Relaxed structures: Pmmn Cu3Al(021) on P-3m1 MgI2(0001)

2 cells of Cu3Al(021) on 6 of MgI2(0001), with [100] along [11-20]; the film is strained by +4.4% and −0.5% in the plane and −2.3% along its normal. The learned potential PET-MAD placed the film on the substrate, for up to three pairs of terminations. DFT then relaxed up to 6 Å on each side of the interface, with the rest of the substrate held and the rest of the film rigid, and the same atoms of each slab alone.

The interface (24 Al, 72 Cu, 36 I and 18 Mg atoms), relaxed in r2SCAN+rVV10:
150
Lattice="4.1553 0 0 0 21.5917 0 0 0 44.8" pbc="T T F"
I 2.075 1.196 6.763
I 4.152 4.794 6.763
I 2.075 8.393 6.763
I 4.152 11.992 6.763
I 2.075 15.59 6.763
I 4.152 19.189 6.763
Mg 2.073 3.593 8.417
Mg 4.15 7.192 8.417
Mg 2.073 10.79 8.417
Mg 4.15 14.389 8.417
Mg 2.073 17.988 8.417
Mg 4.15 21.586 8.417
I 4.151 2.395 10.078
I 2.073 5.993 10.078
I 4.151 9.592 10.078
I 2.073 13.191 10.078
I 4.151 16.789 10.078
I 2.073 20.388 10.078
I 2.078 1.2 13.598
I 0 4.798 13.598
I 2.078 8.397 13.598
I 0 11.995 13.598
I 2.078 15.594 13.598
I 0 19.193 13.598
Mg 0 0 15.264
Mg 2.078 3.599 15.264
Mg 0 7.197 15.264
Mg 2.078 10.796 15.264
Mg 0 14.394 15.264
Mg 2.078 17.993 15.264
I 0 2.399 16.929
I 2.078 5.998 16.929
I 0 9.596 16.929
I 2.078 13.195 16.929
I 0 16.794 16.929
I 2.078 20.392 16.929
I 2.102 1.197 20.315
I 0.026 4.787 20.346
I 0.025 11.966 20.345
I 2.101 15.584 20.334
I 0.021 19.17 20.298
I 2.107 8.389 20.366
Mg 2.105 3.587 21.999
Mg 0.03 7.177 22.019
Mg 2.107 10.787 22.019
Mg 0.025 14.378 21.985
Mg 2.1 17.996 21.972
Mg 0.024 21.56 21.95
I 0.03 2.354 23.643
I 2.102 13.189 23.641
I 0.024 16.814 23.65
I 2.098 20.377 23.62
I 2.106 5.985 23.673
I 0.036 9.575 23.701
Cu 0.143 9.464 26.807
Cu 0.145 1.396 26.901
Al 0.145 4.095 26.919
Cu 0.146 6.789 26.926
Cu 0.144 12.193 26.946
Al 0.145 14.895 26.918
Cu 0.144 17.587 26.883
Cu 0.146 20.265 26.893
Al 2.224 0.072 27.314
Al 2.221 10.835 27.317
Cu 2.222 2.725 27.401
Cu 2.225 5.443 27.399
Cu 2.222 8.139 27.406
Cu 2.224 13.527 27.389
Cu 2.221 16.249 27.413
Cu 2.223 18.92 27.404
Cu 0.146 0.055 28.994
Cu 0.145 2.716 29.009
Cu 0.147 5.454 29.039
Al 0.146 8.163 28.955
Cu 0.145 10.829 28.985
Cu 0.147 13.524 29.021
Cu 0.144 16.25 29.03
Al 0.146 18.92 28.963
Cu 2.223 1.367 29.588
Al 2.224 4.09 29.57
Cu 2.224 6.786 29.585
Cu 2.223 9.522 29.585
Cu 2.223 12.16 29.568
Al 2.223 14.886 29.574
Cu 2.223 17.571 29.601
Cu 2.224 20.313 29.558
Cu 0.146 4.094 31.143
Cu 0.146 6.799 31.137
Cu 0.146 9.49 31.148
Al 0.146 12.168 31.148
Cu 0.146 14.894 31.148
Cu 0.146 17.59 31.145
Cu 0.146 20.286 31.138
Al 0.146 1.375 31.157
Cu 2.225 0.017 31.749
Cu 2.225 10.812 31.749
Cu 2.222 2.734 31.754
Cu 2.225 5.432 31.767
Al 2.224 8.14 31.75
Cu 2.222 13.53 31.754
Cu 2.225 16.228 31.767
Al 2.224 18.936 31.75
Cu 0.147 0.051 33.316
Cu 0.145 2.768 33.32
Al 0.146 5.443 33.321
Cu 0.146 8.153 33.305
Cu 0.147 10.847 33.316
Cu 0.145 13.564 33.32
Al 0.146 16.238 33.321
Cu 0.146 18.948 33.305
Al 2.223 1.407 33.884
Cu 2.224 4.081 33.898
Cu 2.222 6.8 33.894
Cu 2.225 9.493 33.898
Al 2.223 12.203 33.884
Cu 2.224 14.877 33.898
Cu 2.222 17.596 33.894
Cu 2.225 20.289 33.898
Cu 0.145 1.406 35.461
Cu 0.146 4.056 35.472
Cu 0.145 6.811 35.455
Al 0.146 9.481 35.468
Cu 0.145 12.202 35.461
Cu 0.146 14.852 35.472
Cu 0.145 17.607 35.455
Al 0.146 20.277 35.468
Cu 2.223 0.047 36.008
Cu 2.224 2.742 36.02
Al 2.223 5.444 36.031
Cu 2.223 8.137 36.005
Cu 2.223 10.843 36.008
Cu 2.224 13.537 36.02
Al 2.223 16.24 36.031
Cu 2.223 18.933 36.005
Cu 0.144 0.047 37.644
Cu 0.144 5.439 37.609
Cu 0.143 8.139 37.645
Cu 0.144 10.843 37.644
Cu 0.144 16.235 37.609
Cu 0.143 18.934 37.645
Al 0.143 2.723 37.728
Al 0.143 13.518 37.728
Cu 2.22 1.373 38.078
Cu 2.22 4.104 38.107
Cu 2.22 6.799 38.091
Cu 2.22 12.169 38.078
Cu 2.22 14.9 38.107
Cu 2.22 17.594 38.091
Al 2.219 9.494 38.153
Al 2.219 20.29 38.153

The strained slab of Pmmn Cu3Al(021) alone (24 Al and 72 Cu atoms), relaxed in r2SCAN+rVV10:
96
Lattice="4.1553 0 0 0 21.5917 0 0 0 25.6" pbc="T T F"
Al 0.147 4.097 7.145
Al 0.148 14.893 7.145
Cu 0.147 1.395 7.215
Cu 0.147 6.79 7.211
Cu 0.147 9.465 7.186
Cu 0.147 12.191 7.216
Cu 0.147 17.586 7.211
Cu 0.147 20.261 7.186
Al 2.225 0.058 7.559
Al 2.225 10.853 7.559
Cu 2.225 2.731 7.652
Cu 2.225 5.44 7.668
Cu 2.225 8.131 7.687
Cu 2.225 13.527 7.653
Cu 2.225 16.236 7.668
Cu 2.225 18.927 7.687
Cu 0.149 0.051 9.281
Cu 0.149 2.735 9.281
Cu 0.149 5.436 9.306
Al 0.149 8.133 9.262
Cu 0.149 10.847 9.281
Cu 0.149 13.531 9.282
Cu 0.149 16.232 9.306
Al 0.149 18.929 9.262
Cu 2.226 1.373 9.837
Al 2.227 4.086 9.839
Cu 2.227 9.524 9.837
Cu 2.227 12.169 9.837
Al 2.227 14.882 9.839
Cu 2.227 20.32 9.837
Cu 2.227 6.766 9.861
Cu 2.227 17.562 9.861
Al 0.149 1.379 11.424
Cu 0.149 4.09 11.419
Cu 0.149 6.784 11.417
Cu 0.15 9.491 11.42
Al 0.149 12.174 11.424
Cu 0.149 14.886 11.419
Cu 0.149 17.58 11.417
Cu 0.15 20.287 11.42
Cu 2.228 0.014 12.013
Cu 2.225 2.732 12.017
Cu 2.228 5.429 12.03
Al 2.227 8.137 12.013
Cu 2.228 10.81 12.013
Cu 2.225 13.527 12.017
Cu 2.228 16.225 12.03
Al 2.227 18.933 12.013
Cu 0.151 0.049 13.579
Cu 0.148 2.765 13.583
Al 0.149 5.44 13.584
Cu 0.149 8.15 13.568
Cu 0.151 10.844 13.579
Cu 0.148 13.561 13.583
Al 0.149 16.235 13.584
Cu 0.149 18.946 13.568
Al 2.226 1.405 14.147
Al 2.226 12.2 14.147
Cu 2.227 4.078 14.161
Cu 2.225 6.797 14.158
Cu 2.228 9.49 14.161
Cu 2.227 14.874 14.161
Cu 2.225 17.593 14.158
Cu 2.228 20.286 14.161
Cu 0.148 1.403 15.724
Cu 0.15 4.054 15.735
Cu 0.148 6.808 15.718
Al 0.149 9.478 15.731
Cu 0.148 12.199 15.724
Cu 0.15 14.85 15.735
Cu 0.148 17.604 15.718
Al 0.149 20.274 15.731
Cu 2.226 0.044 16.271
Cu 2.227 2.739 16.283
Al 2.226 5.441 16.294
Cu 2.226 8.134 16.268
Cu 2.226 10.84 16.271
Cu 2.227 13.535 16.283
Al 2.226 16.237 16.294
Cu 2.226 18.93 16.268
Cu 0.147 0.044 17.907
Cu 0.147 5.436 17.872
Cu 0.146 8.136 17.908
Cu 0.147 10.84 17.907
Cu 0.147 16.232 17.872
Cu 0.146 18.931 17.908
Al 0.146 2.72 17.991
Al 0.146 13.516 17.991
Cu 2.224 1.37 18.341
Cu 2.224 12.166 18.341
Cu 2.223 4.101 18.371
Cu 2.224 6.796 18.354
Al 2.222 9.491 18.416
Cu 2.223 14.897 18.371
Cu 2.224 17.591 18.354
Al 2.222 20.287 18.416
